Relaxed crystal structures

Ca7FeRu16O48 (P-31m), relaxed in r2SCAN:
{"group": "P-31m", "cell": {"a": 10.322, "c": 9.628}, "sites": [["Ca", "1a", 0, 0, 0], ["Ca", "3f", 0.5, 0, 0], ["Ca", "3g", 0.5, 0, 0.5], ["Fe", "1b", 0, 0, 0.5], ["Ru", "4h", "1/3", "2/3", 0.2539], ["Ru", "12l", 0.165, 0.3303, 0.2565], ["O", "6k", 0.1719, 0, 0.3686], ["O", "6k", 0.184, 0, 0.8543], ["O", "6k", 0.3135, 0, 0.1473], ["O", "6k", 0.3153, 0, 0.6378], ["O", "12l", 0.186, 0.4977, 0.8536], ["O", "12l", 0.1856, 0.4991, 0.362]]}

Ca7GeRu16O48 (P31m), relaxed in r2SCAN:
{"group": "P31m", "cell": {"a": 10.348, "c": 9.74}, "sites": [["Ca", "1a", 0, 0, 0], ["Ca", "3c", 0.4993, 0, 0.4909], ["Ca", "3c", 0.5003, 0, 0.9972], ["Ge", "1a", 0, 0, 0.5318], ["Ru", "2b", "1/3", "2/3", 0.2431], ["Ru", "2b", "1/3", "2/3", 0.741], ["Ru", "6d", 0.1653, 0.3328, 0.7436], ["Ru", "6d", 0.1658, 0.3324, 0.2476], ["O", "3c", 0.1853, 0, 0.8507], ["O", "3c", 0.1899, 0, 0.3569], ["O", "3c", 0.3135, 0, 0.138], ["O", "3c", 0.3166, 0, 0.6381], ["O", "3c", 0.685, 0, 0.353], ["O", "3c", 0.6868, 0, 0.8489], ["O", "3c", 0.816, 0, 0.1405], ["O", "3c", 0.8284, 0, 0.6332], ["O", "6d", 0.1852, 0.687, 0.6356], ["O", "6d", 0.1861, 0.5011, 0.3519], ["O", "6d", 0.1855, 0.6865, 0.1372], ["O", "6d", 0.1874, 0.4996, 0.8497]]}

Ca7GeRu16O48 (Cm), relaxed in PBEsol:
{"group": "Cm", "cell": {"a": 10.375, "b": 17.918, "c": 9.528, "beta": 90.15}, "sites": [["Ca", "2a", 0, 0, 0], ["Ca", "2a", 0.0048, 0, 0.502], ["Ca", "2a", 0.5019, 0, 0.5021], ["Ca", "4b", 0.2521, 0.2508, 0.9998], ["Ca", "4b", 0.253, 0.2493, 0.5005], ["Ge", "2a", 0.4686, 0, 0.0119], ["Ru", "4b", 0.0021, 0.1694, 0.2492], ["Ru", "4b", 0.0022, 0.3368, 0.2455], ["Ru", "4b", 0.0029, 0.1652, 0.7507], ["Ru", "4b", 0.004, 0.3325, 0.7525], ["Ru", "4b", 0.2504, 0.0834, 0.2501], ["Ru", "4b", 0.2507, 0.4166, 0.7535], ["Ru", "4b", 0.2545, 0.4173, 0.2471], ["Ru", "4b", 0.255, 0.083, 0.7555], ["O", "2a", 0.181, 0, 0.148], ["O", "2a", 0.1933, 0, 0.6451], ["O", "2a", 0.3159, 0, 0.3551], ["O", "2a", 0.3236, 0, 0.8794], ["O", "2a", 0.6859, 0, 0.647], ["O", "2a", 0.6965, 0, 0.1377], ["O", "2a", 0.814, 0, 0.8597], ["O", "2a", 0.8186, 0, 0.3572], ["O", "4b", 0.0645, 0.2542, 0.3546], ["O", "4b", 0.0672, 0.2485, 0.8577], ["O", "4b", 0.0955, 0.4103, 0.3508], ["O", "4b", 0.0974, 0.0972, 0.3594], ["O", "4b", 0.0967, 0.404, 0.8622], ["O", "4b", 0.0975, 0.0928, 0.8604], ["O", "4b", 0.1593, 0.1576, 0.143], ["O", "4b", 0.1588, 0.3436, 0.6419], ["O", "4b", 0.1594, 0.3448, 0.1407], ["O", "4b", 0.1609, 0.1539, 0.6447], ["O", "4b", 0.3463, 0.3427, 0.3564], ["O", "4b", 0.347, 0.1586, 0.8577], ["O", "4b", 0.3473, 0.3436, 0.8587], ["O", "4b", 0.3482, 0.1546, 0.3577], ["O", "4b", 0.4077, 0.0864, 0.1283], ["O", "4b", 0.4077, 0.4078, 0.6441], ["O", "4b", 0.4112, 0.092, 0.649], ["O", "4b", 0.411, 0.4048, 0.1418], ["O", "4b", 0.4396, 0.2475, 0.1398], ["O", "4b", 0.4421, 0.251, 0.6416]]}

Ca7GeRu16O48 (Cm), relaxed in r2SCAN:
{"group": "Cm", "cell": {"a": 10.378, "b": 17.911, "c": 9.705, "beta": 90.26}, "sites": [["Ca", "2a", 0, 0, 0], ["Ca", "2a", 0.0079, 0, 0.5041], ["Ca", "2a", 0.5012, 0, 0.5034], ["Ca", "4b", 0.2531, 0.2513, 1.0006], ["Ca", "4b", 0.2546, 0.2488, 0.5014], ["Ge", "2a", 0.4643, 0, 0.0158], ["Ru", "4b", 0.0026, 0.1698, 0.2499], ["Ru", "4b", 0.0045, 0.337, 0.2468], ["Ru", "4b", 0.0039, 0.165, 0.7514], ["Ru", "4b", 0.0059, 0.3322, 0.7531], ["Ru", "4b", 0.2492, 0.0832, 0.2516], ["Ru", "4b", 0.252, 0.4167, 0.753], ["Ru", "4b", 0.2562, 0.4173, 0.2489], ["Ru", "4b", 0.2566, 0.0841, 0.7577], ["O", "2a", 0.1788, 0, 0.1488], ["O", "2a", 0.1938, 0, 0.6513], ["O", "2a", 0.3145, 0, 0.3583], ["O", "2a", 0.3243, 0, 0.8807], ["O", "2a", 0.6857, 0, 0.6466], ["O", "2a", 0.6984, 0, 0.1403], ["O", "2a", 0.8167, 0, 0.8592], ["O", "2a", 0.8224, 0, 0.3579], ["O", "4b", 0.0673, 0.2547, 0.3552], ["O", "4b", 0.0701, 0.2483, 0.858], ["O", "4b", 0.0961, 0.4109, 0.3525], ["O", "4b", 0.0969, 0.0969, 0.3611], ["O", "4b", 0.0989, 0.4035, 0.8613], ["O", "4b", 0.0984, 0.0926, 0.862], ["O", "4b", 0.1605, 0.1586, 0.1445], ["O", "4b", 0.1608, 0.3426, 0.643], ["O", "4b", 0.1611, 0.3445, 0.1418], ["O", "4b", 0.1635, 0.1547, 0.6463], ["O", "4b", 0.3468, 0.341, 0.3566], ["O", "4b", 0.3486, 0.1597, 0.8599], ["O", "4b", 0.3483, 0.3431, 0.8587], ["O", "4b", 0.3488, 0.1549, 0.3558], ["O", "4b", 0.4074, 0.0851, 0.1324], ["O", "4b", 0.4105, 0.4086, 0.6449], ["O", "4b", 0.4122, 0.0917, 0.6503], ["O", "4b", 0.4128, 0.4052, 0.1434], ["O", "4b", 0.4398, 0.2471, 0.1408], ["O", "4b", 0.4416, 0.2515, 0.6426]]}

Ca7AlRu16O48 (Cm), relaxed in r2SCAN:
{"group": "Cm", "cell": {"a": 10.33, "b": 17.834, "c": 9.596, "beta": 90.85}, "sites": [["Ca", "2a", 0, 0, 0], ["Ca", "2a", 0.0062, 0, 0.4974], ["Ca", "2a", 0.5009, 0, 0.5009], ["Ca", "4b", 0.2524, 0.2499, 0.498], ["Ca", "4b", 0.2522, 0.251, 0.0004], ["Al", "2a", 0.4815, 0, 0.0218], ["Ru", "4b", 0.0055, 0.3388, 0.7614], ["Ru", "4b", 0.0065, 0.1698, 0.7539], ["Ru", "4b", 0.2467, 0.4188, 0.2413], ["Ru", "4b", 0.2525, 0.0835, 0.2443], ["Ru", "4b", 0.2571, 0.0824, 0.7601], ["Ru", "4b", 0.2577, 0.4173, 0.7534], ["Ru", "4b", 0.4987, 0.1639, 0.2412], ["Ru", "4b", 0.4991, 0.333, 0.243], ["O", "2a", 0.1855, 0, 0.863], ["O", "2a", 0.1877, 0, 0.3532], ["O", "2a", 0.3178, 0, 0.6482], ["O", "2a", 0.3337, 0, 0.13], ["O", "2a", 0.6813, 0, 0.3542], ["O", "2a", 0.6939, 0, 0.8622], ["O", "2a", 0.8158, 0, 0.132], ["O", "2a", 0.8226, 0, 0.6438], ["O", "4b", 0.0644, 0.2512, 0.137], ["O", "4b", 0.0683, 0.2554, 0.6499], ["O", "4b", 0.0758, 0.4214, 0.128], ["O", "4b", 0.0924, 0.0922, 0.1382], ["O", "4b", 0.0971, 0.4094, 0.647], ["O", "4b", 0.1016, 0.0954, 0.6468], ["O", "4b", 0.158, 0.3434, 0.3501], ["O", "4b", 0.1597, 0.1566, 0.3521], ["O", "4b", 0.1646, 0.1573, 0.8634], ["O", "4b", 0.1659, 0.3451, 0.8637], ["O", "4b", 0.3395, 0.1578, 0.133], ["O", "4b", 0.3407, 0.3436, 0.1362], ["O", "4b", 0.3485, 0.155, 0.6495], ["O", "4b", 0.3489, 0.3417, 0.6443], ["O", "4b", 0.4053, 0.4078, 0.3503], ["O", "4b", 0.4098, 0.0908, 0.3558], ["O", "4b", 0.4156, 0.4051, 0.8601], ["O", "4b", 0.4223, 0.0794, 0.8784], ["O", "4b", 0.4367, 0.248, 0.35], ["O", "4b", 0.4431, 0.247, 0.8642]]}

Ca7MnRu16O48 (P-31m), relaxed in r2SCAN:
{"group": "P-31m", "cell": {"a": 10.333, "c": 9.684}, "sites": [["Ca", "1a", 0, 0, 0], ["Ca", "3f", 0.5, 0, 0], ["Ca", "3g", 0.5, 0, 0.5], ["Mn", "1b", 0, 0, 0.5], ["Ru", "4h", "1/3", "2/3", 0.2524], ["Ru", "12l", 0.1655, 0.3313, 0.2544], ["O", "6k", 0.1771, 0, 0.6357], ["O", "6k", 0.1851, 0, 0.1445], ["O", "6k", 0.3136, 0, 0.8537], ["O", "6k", 0.3151, 0, 0.3606], ["O", "12l", 0.1859, 0.4987, 0.1454], ["O", "12l", 0.1857, 0.4992, 0.6398]]}

Ca7Ru16VO48 (P-31m), relaxed in r2SCAN:
{"group": "P-31m", "cell": {"a": 10.31, "c": 9.609}, "sites": [["Ca", "1a", 0, 0, 0], ["Ca", "3f", 0.5, 0, 0], ["Ca", "3g", 0.5, 0, 0.5], ["Ru", "4h", "1/3", "2/3", 0.2548], ["Ru", "12l", 0.1643, 0.3295, 0.2575], ["V", "1b", 0, 0, 0.5], ["O", "6k", 0.1665, 0, 0.371], ["O", "6k", 0.1836, 0, 0.854], ["O", "6k", 0.3135, 0, 0.1474], ["O", "6k", 0.3154, 0, 0.6374], ["O", "12l", 0.1854, 0.4986, 0.3631], ["O", "12l", 0.1861, 0.4972, 0.8528]]}

Ca7GaRu16O48 (P-31m), relaxed in r2SCAN:
{"group": "P-31m", "cell": {"a": 10.31, "c": 9.609}, "sites": [["Ca", "1a", 0, 0, 0], ["Ca", "3f", 0.5, 0, 0], ["Ca", "3g", 0.5, 0, 0.5], ["Ga", "1b", 0, 0, 0.5], ["Ru", "4h", "1/3", "2/3", 0.2542], ["Ru", "12l", 0.1644, 0.3295, 0.2576], ["O", "6k", 0.1685, 0, 0.3729], ["O", "6k", 0.1829, 0, 0.853], ["O", "6k", 0.3126, 0, 0.1466], ["O", "6k", 0.3159, 0, 0.6372], ["O", "12l", 0.1853, 0.4986, 0.3624], ["O", "12l", 0.1861, 0.4971, 0.8531]]}
